Relaxed structures: P63mc ZnO(11-20) on I-42d CaGeN2(001)

1 cell of ZnO(11-20) on 1 of CaGeN2(001), with [1-100] along [010]; the film is strained by +4.5% and −2.9% in the plane and −0.5% along its normal. The learned potential PET-MAD placed the film on the substrate, for up to three pairs of terminations. DFT then relaxed up to 6 Å on each side of the interface, with the rest of the substrate held and the rest of the film rigid, and the same atoms of each slab alone.

The interface (11 Ca, 11 Ge, 22 N, 28 O and 28 Zn atoms), relaxed in r2SCAN+rVV10:
100
Lattice="5.4352 0 0 0 5.4352 0 0 0 56" pbc="T T F"
N 0.778 1.96 7.541
Ca 2.791 2.735 7.926
Ge 0.262 0.447 8.214
N 1.355 4.582 8.926
N 4.088 0.88 9.017
Ca 0.104 2.784 9.862
Ge 2.734 5.411 9.885
N 3.634 4.009 10.704
N 1.813 1.285 10.841
Ca 5.413 0.003 11.665
Ge 2.728 2.687 11.659
N 1.351 3.634 12.508
N 4.066 1.784 12.581
Ca 2.718 0 13.425
Ge 0 2.718 13.425
N 0.928 1.359 14.308
N 4.507 4.076 14.308
Ge 0 0 15.192
Ca 2.718 2.718 15.192
N 4.076 0.928 16.075
N 1.359 4.507 16.075
Ge 2.718 0 16.959
Ca 0 2.718 16.959
N 1.789 1.359 17.842
N 3.646 4.076 17.842
Ca 0 0 18.725
Ge 2.718 2.718 18.725
N 4.076 1.789 19.609
N 1.359 3.646 19.609
Ca 2.718 0 20.492
Ge 0 2.718 20.492
N 0.921 1.363 21.348
N 4.541 4.042 21.444
Ge 0.041 0.003 22.271
Ca 2.705 2.705 22.293
N 1.482 4.645 23.125
N 4.18 0.816 23.291
Ca 0.054 2.788 23.853
Ge 2.612 0.254 24.175
N 2.009 1.95 24.586
Ca 5.225 0.23 25.768
N 2.794 4.787 25.797
Ge 2.942 2.903 25.899
N 4.7 2.531 25.963
Zn 2.28 0.24 27.527
O 2.168 2.349 27.504
Zn 0.22 3.068 27.557
O 0.437 5.04 27.754
O 4.896 2.351 29.238
Zn 3.071 3.077 29.178
O 3.106 5.064 29.187
Zn 4.939 0.378 29.252
Zn 2.197 0.359 30.787
O 2.19 2.347 30.774
Zn 0.359 3.095 30.815
O 0.373 5.066 30.853
Zn 4.899 0.371 32.424
O 4.903 2.349 32.412
Zn 3.072 3.079 32.393
O 3.072 5.063 32.399
Zn 2.191 0.355 34.008
O 2.198 2.347 34.007
Zn 0.36 3.073 34.007
O 0.358 5.064 34.008
Zn 4.908 0.355 35.616
O 4.916 2.347 35.615
Zn 3.078 3.073 35.615
O 3.076 5.064 35.617
Zn 2.191 0.355 37.224
O 2.198 2.347 37.223
Zn 0.36 3.073 37.223
O 0.358 5.064 37.225
Zn 4.908 0.355 38.832
O 4.916 2.347 38.831
Zn 3.078 3.073 38.831
O 3.076 5.064 38.833
Zn 2.191 0.355 40.44
O 2.198 2.347 40.439
Zn 0.36 3.073 40.44
O 0.358 5.064 40.441
Zn 4.908 0.355 42.048
O 4.916 2.347 42.047
Zn 3.078 3.073 42.048
O 3.076 5.064 42.049
Zn 2.191 0.355 43.656
O 2.198 2.347 43.656
Zn 0.36 3.073 43.656
O 0.358 5.064 43.657
Zn 4.891 0.37 45.236
Zn 3.098 3.088 45.236
O 4.931 2.356 45.269
O 3.058 5.074 45.268
Zn 2.141 0.364 46.907
O 2.228 2.346 46.865
Zn 0.413 3.081 46.908
O 0.326 5.065 46.865
Zn 4.674 0.521 48.222
Zn 3.316 3.238 48.221
O 4.942 2.341 48.458
O 3.049 5.057 48.455

The strained slab of P63mc ZnO(11-20) alone (28 O and 28 Zn atoms), relaxed in r2SCAN+rVV10:
56
Lattice="5.4352 0 0 0 5.4352 0 0 0 34.56" pbc="T T F"
O 2.22 2.323 6.854
O 0.326 5.041 6.855
Zn 1.952 0.505 7.089
Zn 0.595 3.222 7.091
Zn 4.854 0.347 8.403
O 4.941 2.329 8.447
Zn 3.126 3.065 8.402
O 3.04 5.047 8.446
O 2.21 2.339 10.04
O 0.335 5.057 10.041
Zn 2.168 0.353 10.075
Zn 0.378 3.071 10.075
Zn 4.902 0.343 11.652
O 4.912 2.33 11.657
Zn 3.079 3.061 11.65
O 3.069 5.048 11.657
Zn 2.186 0.343 13.257
O 2.193 2.335 13.256
Zn 0.356 3.061 13.256
O 0.353 5.052 13.257
Zn 4.904 0.343 14.865
O 4.911 2.335 14.864
Zn 3.073 3.061 14.864
O 3.071 5.052 14.865
Zn 2.186 0.343 16.473
O 2.193 2.335 16.472
Zn 0.356 3.061 16.472
O 0.353 5.052 16.474
Zn 4.904 0.343 18.081
O 4.911 2.335 18.08
Zn 3.073 3.061 18.08
O 3.071 5.052 18.082
Zn 2.186 0.343 19.689
O 2.193 2.335 19.688
Zn 0.356 3.061 19.688
O 0.353 5.052 19.69
Zn 4.904 0.343 21.297
O 4.911 2.335 21.296
Zn 3.073 3.061 21.296
O 3.071 5.052 21.298
Zn 2.186 0.343 22.905
O 2.193 2.335 22.904
Zn 0.356 3.061 22.904
O 0.353 5.052 22.906
Zn 4.886 0.358 24.485
O 4.926 2.344 24.518
Zn 3.093 3.076 24.485
O 3.054 5.062 24.517
O 2.224 2.334 26.113
O 0.321 5.053 26.114
Zn 2.136 0.352 26.155
Zn 0.408 3.069 26.157
Zn 4.669 0.509 27.471
Zn 3.311 3.227 27.469
O 4.937 2.329 27.706
O 3.045 5.045 27.703
